Relaxed structures from a DFT study of Ga on Si's site at the Frank partial of interstitial type in Si (Fd-3m)

They can include metastable forms and reference structures, such as a clean host or a free molecule. Learned potentials proposed many of the starting structures, and made any amorphous part.

The defect in the dipole's cell (GaSi623, charge +1), relaxed in r2SCAN:
624
Lattice="20.0514 -20.3168 -0.0005 20.2121 20.3168 -0.0013 0 0 15.3992" pbc="T T T"
Si 25.354 -12.402 0.016
Si 25.369 -10.061 0.049
Si 18.648 -9.761 0.018
Si 14.119 -9.159 0.006
Si 20.897 -9.014 0.035
Si 14.139 -6.767 0.043
Si 25.564 6.798 0.037
Si 18.799 9.018 0.035
Si 25.581 9.19 0.002
Si 21.046 9.771 0.015
Si 14.334 12.392 0.02
Si 27.655 -9.541 0.089
Si 27.655 -7.163 0.095
Si 20.924 -6.663 0.07
Si 29.924 -6.613 0.095
Si 23.204 -5.978 0.084
Si 16.375 -5.896 0.064
Si 29.946 -4.235 0.11
Si 23.251 -3.601 0.118
Si 16.391 -3.516 0.112
Si 25.537 -2.893 0.132
Si 11.803 -2.81 0.119
Si 18.672 -2.737 0.118
Si 21.047 2.751 0.116
Si 27.868 2.874 0.073
Si 23.325 3.534 0.104
Si 16.457 3.6 0.131
Si 23.333 5.916 0.059
Si 16.498 5.976 0.092
Si 9.777 6.553 0.124
Si 18.776 6.667 0.071
Si 12.042 7.131 0.11
Si 12.04 9.511 0.091
Si 14.322 10.048 0.054
Si 25.462 -0.465 0.184
Si 18.729 -0.366 0.184
Si 21.011 0.379 0.178
Si 14.169 2.89 0.16
Si 9.757 4.157 0.172
Si 27.662 0.39 0.27
Si 14.181 0.471 0.273
Si 11.918 -0.296 0.425
Si 8.292 -1.336 1.473
Si 31.195 1.309 1.542
Si 6.003 -1.135 1.602
Si 33.61 -1.122 1.746
Si 5.945 1.126 1.659
Si 33.526 1.135 1.69
Si 3.833 1.954 1.747
Si 22.07 18.349 1.741
Si 19.724 -19.149 1.764
Si 17.553 -15.995 1.849
Si 6.383 -4.761 1.843
Si 8.503 -3.63 1.841
Si 35.75 -1.94 1.793
Si 37.787 1.979 1.751
Si 31.155 3.647 1.843
Si 33.288 4.782 1.849
Si 22.123 16.009 1.84
Si 19.92 19.157 1.766
Si 24.113 -16.064 1.873
Si 19.749 -15.204 1.863
Si 26.439 -13.258 1.941
Si 13.071 -13.204 1.875
Si 19.75 -12.873 1.901
Si 15.258 -12.23 1.894
Si 21.986 -12.147 1.919
Si 15.273 -9.871 1.928
Si 10.812 -9.562 1.894
Si 17.504 -9.016 1.946
Si 10.858 -7.185 1.889
Si 33.324 -4.744 1.898
Si 35.613 -4.25 1.877
Si 6.358 4.735 1.898
Si 28.844 7.23 1.888
Si 22.196 9.034 1.942
Si 28.888 9.608 1.892
Si 24.422 9.897 1.923
Si 17.704 12.15 1.92
Si 24.43 12.253 1.888
Si 19.936 12.883 1.899
Si 13.246 13.246 1.945
Si 26.612 13.231 1.868
Si 19.93 15.214 1.86
Si 28.739 -10.453 2.02
Si 22.011 -9.812 1.956
Si 24.288 -9.191 1.976
Si 30.999 -7.515 2.025
Si 24.312 -6.827 2.004
Si 17.526 -6.654 1.985
Si 26.597 -6.224 2.021
Si 12.982 -6.026 1.971
Si 19.791 -5.88 1.999
Si 26.653 -3.818 2.038
Si 12.973 -3.591 2.034
Si 19.828 -3.516 2.037
Si 22.122 -2.787 2.049
Si 15.236 -2.735 2.044
Si 24.493 2.753 2.035
Si 19.892 3.529 2.037
Si 26.746 3.625 2.023
Si 19.92 5.893 1.999
Si 26.726 6.064 1.967
Si 13.109 6.2 2.04
Si 22.181 6.672 1.979
Si 15.389 6.821 2.014
Si 8.693 7.486 2.034
Si 15.41 9.184 1.981
Si 17.684 9.815 1.957
Si 10.955 10.425 2.02
Si 28.969 -3.259 2.063
Ga 28.734 -0.805 2.103
Si 22.169 -0.412 2.112
Si 17.585 0.422 2.114
Si 24.456 0.353 2.144
Si 17.604 2.797 2.058
Si 10.792 3.152 2.132
Si 13.072 3.794 2.076
Si 15.314 -0.341 2.171
Si 10.876 0.715 2.425
Si 8.821 -0.067 3.336
Si 5.022 -1.923 3.548
Si 30.711 0.158 3.549
Si 7.146 1.595 3.579
Si 34.614 1.947 3.574
Si 20.742 -18.343 3.691
Si 32.394 -1.59 3.679
Si 2.865 -1.158 3.655
Si 36.812 -1.144 3.684
Si 2.829 1.154 3.67
Si 36.774 1.17 3.66
Si 18.902 18.353 3.692
Si 20.825 -16.002 3.782
Si 23.043 -15.266 3.801
Si 16.459 -15.224 3.777
Si 23.075 -12.952 3.841
Si 16.428 -12.901 3.814
Si 18.643 -12.096 3.83
Si 11.96 -10.214 3.822
Si 9.709 -6.532 3.805
Si 5.177 -4.212 3.759
Si 9.727 -4.143 3.789
Si 32.249 -3.901 3.835
Si 7.442 3.879 3.82
Si 29.993 4.22 3.805
Si 34.498 4.24 3.764
Si 29.995 6.599 3.81
Si 32.131 7.741 3.806
Si 27.741 10.261 3.818
Si 21.049 12.113 3.826
Si 27.785 12.625 3.797
Si 23.26 12.924 3.809
Si 16.612 12.953 3.841
Si 23.221 15.245 3.77
Si 16.637 15.267 3.802
Si 18.851 16.01 3.78
Si 25.355 -12.399 3.867
Si 25.372 -10.057 3.901
Si 18.654 -9.754 3.868
Si 27.657 -9.534 3.941
Si 14.123 -9.155 3.856
Si 20.905 -9.006 3.885
Si 14.14 -6.764 3.892
Si 20.937 -6.653 3.919
Si 23.222 -5.968 3.934
Si 16.377 -5.894 3.913
Si 23.331 3.535 3.949
Si 23.335 5.917 3.906
Si 16.498 5.976 3.942
Si 18.776 6.668 3.92
Si 25.566 6.8 3.887
Si 18.799 9.019 3.884
Si 25.581 9.192 3.85
Si 12.039 9.513 3.944
Si 21.046 9.772 3.864
Si 14.321 10.048 3.904
Si 14.334 12.392 3.87
Si 27.653 -7.153 3.952
Si 29.92 -6.59 3.97
Si 29.942 -4.2 4.009
Si 23.28 -3.587 3.963
Si 16.394 -3.515 3.961
Si 25.592 -2.905 3.978
Si 11.803 -2.81 3.969
Si 18.676 -2.736 3.966
Si 25.728 -0.489 4.024
Si 18.734 -0.366 4.028
Si 21.018 0.379 4.02
Si 21.053 2.751 3.963
Si 14.169 2.891 4.01
Si 27.949 2.909 3.975
Si 16.457 3.601 3.98
Si 9.756 4.158 4.022
Si 9.776 6.553 3.975
Si 12.041 7.132 3.961
Si 14.18 0.471 4.123
Si 11.916 -0.296 4.275
Si 28.13 0.423 4.297
Si 8.289 -1.335 5.324
Si 31.441 1.432 5.437
Si 6.001 -1.134 5.451
Si 33.695 -1.117 5.55
Si 5.942 1.126 5.508
Si 33.712 1.146 5.506
Si 19.725 -19.147 5.61
Si 35.812 -1.954 5.603
Si 3.83 1.955 5.595
Si 37.788 1.982 5.595
Si 22.069 18.351 5.588
Si 19.919 19.159 5.61
Si 24.112 -16.063 5.723
Si 17.553 -15.993 5.696
Si 19.75 -15.203 5.711
Si 13.09 -13.181 5.73
Si 15.273 -12.217 5.746
Si 10.812 -9.561 5.746
Si 10.858 -7.183 5.74
Si 6.383 -4.76 5.693
Si 35.624 -4.256 5.728
Si 8.502 -3.629 5.691
Si 31.204 3.722 5.722
Si 6.358 4.735 5.748
Si 33.327 4.814 5.709
Si 28.843 7.236 5.746
Si 28.889 9.613 5.745
Si 24.43 12.254 5.737
Si 19.936 12.883 5.747
Si 26.612 13.232 5.717
Si 19.93 15.215 5.708
Si 22.123 16.01 5.688
Si 26.44 -13.257 5.791
Si 19.752 -12.871 5.751
Si 21.988 -12.145 5.769
Si 15.28 -9.861 5.779
Si 22.013 -9.809 5.807
Si 24.29 -9.185 5.827
Si 17.51 -9.01 5.796
Si 17.531 -6.648 5.833
Si 12.983 -6.026 5.821
Si 19.797 -5.875 5.847
Si 33.332 -4.745 5.763
Si 19.921 5.893 5.846
Si 26.724 6.075 5.819
Si 22.182 6.672 5.827
Si 22.196 9.034 5.791
Si 15.41 9.184 5.83
Si 17.684 9.816 5.806
Si 24.422 9.897 5.772
Si 17.703 12.151 5.769
Si 13.251 13.246 5.797
Si 28.74 -10.45 5.872
Si 31.002 -7.511 5.882
Si 24.317 -6.82 5.859
Si 26.599 -6.21 5.882
Si 26.648 -3.801 5.915
Si 12.973 -3.591 5.883
Si 19.837 -3.511 5.882
Si 22.136 -2.784 5.891
Si 15.237 -2.735 5.892
Si 22.215 -0.41 5.916
Si 24.53 0.356 5.944
Si 17.605 2.797 5.905
Si 24.503 2.757 5.872
Si 19.894 3.529 5.882
Si 26.745 3.643 5.885
Si 13.071 3.794 5.925
Si 13.109 6.2 5.889
Si 15.389 6.821 5.863
Si 8.693 7.488 5.885
Si 10.956 10.428 5.873
Si 28.923 -3.155 5.965
Si 15.315 -0.341 6.018
Si 17.587 0.421 5.958
Si 10.791 3.151 5.982
Si 28.876 -0.71 6.327
Si 10.872 0.715 6.276
Si 8.815 -0.066 7.187
Si 30.895 0.09 7.253
Si 5.02 -1.923 7.399
Si 7.138 1.595 7.431
Si 20.74 -18.343 7.541
Si 32.55 -1.586 7.496
Si 2.863 -1.157 7.505
Si 36.817 -1.145 7.529
Si 2.828 1.155 7.52
Si 36.81 1.169 7.524
Si 34.663 1.951 7.452
Si 18.907 18.353 7.539
Si 20.824 -16.001 7.632
Si 16.471 -15.221 7.631
Si 5.177 -4.211 7.608
Si 9.727 -4.142 7.639
Si 34.516 4.242 7.625
Si 27.784 12.627 7.648
Si 23.221 15.247 7.618
Si 18.856 16.01 7.631
Si 23.042 -15.265 7.651
Si 23.076 -12.952 7.691
Si 16.434 -12.899 7.667
Si 25.356 -12.397 7.716
Si 18.647 -12.095 7.681
Si 11.958 -10.218 7.673
Si 18.654 -9.754 7.718
Si 14.122 -9.156 7.707
Si 20.903 -9.008 7.735
Si 14.141 -6.765 7.742
Si 9.709 -6.531 7.655
Si 32.252 -3.877 7.68
Si 7.441 3.878 7.67
Si 29.964 4.199 7.661
Si 29.987 6.586 7.665
Si 25.563 6.803 7.739
Si 32.126 7.736 7.657
Si 18.799 9.019 7.733
Si 25.58 9.195 7.701
Si 21.046 9.773 7.712
Si 27.74 10.264 7.67
Si 21.049 12.113 7.675
Si 14.337 12.39 7.721
Si 23.26 12.926 7.657
Si 16.614 12.953 7.693
Si 16.643 15.267 7.656
Si 25.374 -10.054 7.751
Si 27.659 -9.529 7.793
Si 27.658 -7.147 7.806
Si 20.93 -6.657 7.77
Si 29.921 -6.566 7.817
Si 23.21 -5.971 7.786
Si 16.378 -5.894 7.762
Si 23.26 -3.595 7.82
Si 16.395 -3.514 7.808
Si 25.547 -2.887 7.843
Si 11.803 -2.81 7.818
Si 18.678 -2.736 7.811
Si 21.041 0.378 7.844
Si 21.053 2.751 7.806
Si 27.906 2.848 7.818
Si 23.33 3.53 7.794
Si 16.456 3.6 7.826
Si 23.335 5.914 7.752
Si 16.498 5.976 7.79
Si 9.776 6.553 7.825
Si 18.776 6.668 7.768
Si 12.041 7.132 7.812
Si 12.039 9.513 7.795
Si 14.323 10.047 7.754
Si 29.942 -4.167 7.863
Si 25.552 -0.463 7.948
Si 18.748 -0.366 7.861
Si 14.169 2.889 7.857
Si 9.755 4.157 7.872
Si 14.179 0.47 7.968
Si 11.915 -0.297 8.122
Si 27.798 0.324 8.134
Si 8.284 -1.335 9.175
Si 31.401 1.371 9.224
Si 5.994 -1.135 9.305
Si 33.745 -1.108 9.419
Si 5.934 1.126 9.362
Si 33.683 1.153 9.35
Si 22.068 18.35 9.44
Si 19.737 -19.147 9.469
Si 6.381 -4.758 9.543
Si 8.501 -3.629 9.541
Si 35.847 -1.951 9.468
Si 3.82 1.953 9.452
Si 37.805 1.981 9.461
Si 22.126 16.01 9.539
Si 19.919 19.158 9.463
Si 24.11 -16.065 9.574
Si 17.559 -15.993 9.551
Si 19.753 -15.203 9.564
Si 26.439 -13.257 9.641
Si 13.084 -13.195 9.578
Si 19.753 -12.872 9.602
Si 15.268 -12.224 9.595
Si 21.988 -12.146 9.62
Si 15.277 -9.867 9.629
Si 10.811 -9.562 9.596
Si 17.506 -9.015 9.646
Si 10.858 -7.185 9.589
Si 33.332 -4.74 9.604
Si 35.625 -4.251 9.577
Si 31.193 3.67 9.554
Si 6.356 4.735 9.598
Si 33.311 4.797 9.556
Si 28.836 7.233 9.596
Si 22.195 9.035 9.639
Si 28.886 9.61 9.595
Si 24.419 9.902 9.621
Si 17.706 12.15 9.619
Si 24.427 12.257 9.587
Si 19.938 12.883 9.598
Si 26.611 13.234 9.568
Si 13.253 13.251 9.645
Si 19.933 15.214 9.559
Si 28.741 -10.45 9.721
Si 22.011 -9.811 9.657
Si 24.287 -9.186 9.677
Si 31.002 -7.502 9.728
Si 24.311 -6.823 9.708
Si 17.524 -6.653 9.684
Si 26.591 -6.208 9.731
Si 12.983 -6.026 9.67
Si 19.787 -5.881 9.698
Si 12.973 -3.591 9.731
Si 19.822 -3.518 9.734
Si 22.11 -2.788 9.745
Si 15.237 -2.735 9.74
Si 24.474 2.754 9.731
Si 19.89 3.528 9.728
Si 26.728 3.625 9.726
Si 19.919 5.892 9.694
Si 26.719 6.063 9.666
Si 13.111 6.197 9.738
Si 22.179 6.671 9.673
Si 15.39 6.819 9.713
Si 8.693 7.488 9.735
Si 15.412 9.182 9.68
Si 17.686 9.814 9.656
Si 10.955 10.434 9.72
Si 26.63 -3.8 9.761
Si 28.905 -3.154 9.818
Si 22.137 -0.411 9.796
Si 17.588 0.42 9.795
Si 24.399 0.357 9.834
Si 17.603 2.796 9.751
Si 10.792 3.15 9.831
Si 13.073 3.792 9.774
Si 15.317 -0.341 9.86
Si 28.823 -0.712 10.114
Si 10.876 0.714 10.124
Si 8.82 -0.067 11.035
Si 30.853 0.077 11.066
Si 5.012 -1.922 11.253
Si 32.525 -1.587 11.322
Si 7.143 1.595 11.277
Si 34.643 1.946 11.298
Si 20.729 -18.346 11.409
Si 2.852 -1.159 11.363
Si 36.833 -1.142 11.395
Si 2.819 1.154 11.381
Si 36.795 1.171 11.376
Si 18.918 18.353 11.401
Si 20.823 -16.004 11.486
Si 23.041 -15.267 11.502
Si 16.465 -15.225 11.481
Si 23.074 -12.954 11.542
Si 16.431 -12.903 11.517
Si 18.643 -12.098 11.53
Si 11.957 -10.223 11.521
Si 9.709 -6.531 11.504
Si 5.176 -4.211 11.46
Si 9.728 -4.142 11.488
Si 32.247 -3.879 11.522
Si 7.441 3.878 11.519
Si 29.961 4.181 11.494
Si 34.508 4.238 11.473
Si 29.988 6.572 11.506
Si 32.123 7.73 11.503
Si 25.577 9.197 11.547
Si 27.738 10.264 11.518
Si 21.049 12.112 11.527
Si 27.784 12.627 11.497
Si 23.259 12.925 11.51
Si 16.615 12.952 11.542
Si 23.22 15.247 11.471
Si 16.644 15.266 11.503
Si 18.857 16.01 11.481
Si 25.355 -12.399 11.566
Si 25.372 -10.056 11.6
Si 18.65 -9.758 11.568
Si 27.657 -9.531 11.641
Si 14.119 -9.159 11.556
Si 20.899 -9.012 11.584
Si 14.138 -6.768 11.592
Si 20.925 -6.661 11.62
Si 23.203 -5.975 11.635
Si 16.373 -5.897 11.612
Si 23.308 3.54 11.644
Si 23.326 5.92 11.603
Si 16.499 5.975 11.641
Si 18.777 6.666 11.619
Si 25.555 6.808 11.58
Si 18.8 9.017 11.584
Si 12.041 9.508 11.637
Si 21.046 9.77 11.564
Si 14.324 10.046 11.602
Si 14.339 12.389 11.567
Si 27.655 -7.149 11.651
Si 29.918 -6.569 11.665
Si 29.936 -4.17 11.705
Si 23.246 -3.599 11.668
Si 16.388 -3.518 11.66
Si 25.529 -2.89 11.689
Si 11.805 -2.81 11.667
Si 18.667 -2.739 11.664
Si 18.709 -0.367 11.719
Si 20.977 0.379 11.705
Si 21.035 2.752 11.659
Si 27.894 2.838 11.657
Si 14.171 2.889 11.708
Si 16.459 3.599 11.678
Si 9.756 4.156 11.721
Si 9.777 6.552 11.674
Si 12.043 7.129 11.658
Si 25.515 -0.466 11.786
Si 14.187 0.47 11.818
Si 27.769 0.31 11.941
Si 11.921 -0.297 11.971
Si 8.289 -1.336 13.021
Si 31.363 1.357 13.055
Si 6 -1.135 13.151
Si 5.944 1.126 13.209
Si 33.648 1.147 13.193
Si 19.704 -19.148 13.333
Si 35.823 -1.949 13.317
Si 33.715 -1.114 13.257
Si 3.833 1.954 13.298
Si 37.76 1.976 13.331
Si 22.058 18.352 13.302
Si 19.905 19.158 13.334
Si 24.112 -16.064 13.423
Si 17.549 -15.998 13.403
Si 19.746 -15.207 13.414
Si 13.08 -13.2 13.425
Si 15.263 -12.227 13.444
Si 10.81 -9.564 13.444
Si 10.858 -7.186 13.439
Si 6.383 -4.76 13.393
Si 33.334 -4.746 13.443
Si 35.624 -4.252 13.423
Si 8.503 -3.63 13.39
Si 31.185 3.66 13.393
Si 6.358 4.734 13.447
Si 33.303 4.79 13.403
Si 28.836 7.228 13.436
Si 28.886 9.606 13.441
Si 24.429 12.253 13.438
Si 19.936 12.883 13.45
Si 26.612 13.232 13.417
Si 19.93 15.215 13.411
Si 22.122 16.01 13.392
Si 26.439 -13.258 13.49
Si 19.748 -12.876 13.452
Si 21.984 -12.15 13.47
Si 15.274 -9.87 13.478
Si 22.008 -9.814 13.506
Si 24.284 -9.191 13.526
Si 17.503 -9.017 13.496
Si 17.522 -6.656 13.534
Si 12.982 -6.027 13.52
Si 19.784 -5.884 13.548
Si 26.706 3.643 13.549
Si 19.919 5.892 13.548
Si 26.711 6.073 13.504
Si 22.18 6.671 13.529
Si 22.195 9.034 13.492
Si 15.411 9.183 13.53
Si 17.685 9.815 13.507
Si 24.421 9.896 13.473
Si 17.703 12.151 13.471
Si 13.253 13.245 13.49
Si 28.74 -10.454 13.567
Si 31.007 -7.525 13.561
Si 24.306 -6.828 13.556
Si 26.586 -6.217 13.577
Si 26.619 -3.81 13.6
Si 12.973 -3.591 13.583
Si 19.818 -3.521 13.586
Si 22.104 -2.79 13.596
Si 15.236 -2.736 13.594
Si 22.103 -0.413 13.634
Si 17.602 2.796 13.607
Si 24.458 2.757 13.572
Si 19.89 3.529 13.586
Si 13.073 3.792 13.624
Si 13.11 6.199 13.588
Si 15.39 6.82 13.563
Si 8.693 7.485 13.583
Si 10.958 10.419 13.563
Si 28.891 -3.167 13.658
Si 15.314 -0.341 13.72
Si 17.584 0.421 13.663
Si 24.349 0.359 13.655
Si 10.793 3.15 13.681
Si 28.79 -0.716 13.926
Si 10.878 0.714 13.973
Si 8.822 -0.068 14.884
Si 30.81 0.056 14.9
Si 5.024 -1.924 15.099
Si 7.147 1.595 15.128
Si 20.743 -18.344 15.246
Si 32.493 -1.599 15.167
Si 2.868 -1.158 15.208
Si 2.83 1.154 15.222
Si 36.726 1.167 15.247
Si 34.55 1.928 15.181
Si 20.824 -16.003 15.334
Si 16.454 -15.232 15.331
Si 5.177 -4.212 15.309
Si 9.728 -4.143 15.338
Si 36.776 -1.147 15.264
Si 29.957 4.184 15.33
Si 34.494 4.228 15.323
Si 32.122 7.732 15.35
Si 27.784 12.624 15.346
Si 23.221 15.245 15.32
Si 18.85 16.011 15.333
Si 18.877 18.356 15.264
Si 23.042 -15.267 15.351
Si 23.074 -12.954 15.391
Si 16.423 -12.908 15.366
Si 18.638 -12.102 15.38
Si 11.957 -10.221 15.37
Si 9.709 -6.532 15.354
Si 32.248 -3.896 15.361
Si 7.442 3.879 15.369
Si 29.987 6.575 15.351
Si 27.74 10.261 15.367
Si 21.049 12.112 15.377
Si 23.26 12.924 15.359
Si 16.611 12.955 15.394
Si 16.637 15.27 15.355
